Relaxed structures from a DFT study of the gas-phase ligand exchange RhF6 + BH3 → RhHF5 + BH2F

They can include metastable forms and fragments. Learned potentials proposed many of the starting structures.

The reactants' complex (1 B, 6 F, 3 H and 1 Rh atoms, quartet), relaxed in ωB97X-D3(BJ):
11
pbc="F F F"
Rh 1.1 -0.639 0.203
F 2.81 -0.727 0.756
F -0.931 -0.509 -0.45
F 0.46 -1.801 1.427
F 0.741 0.776 1.37
F 1.405 0.578 -1.11
F 1.398 -2.017 -0.987
B -1.719 0.651 -0.401
H -1.039 1.707 -0.627
H -2.85 0.56 -0.745
H -1.375 1.421 0.564
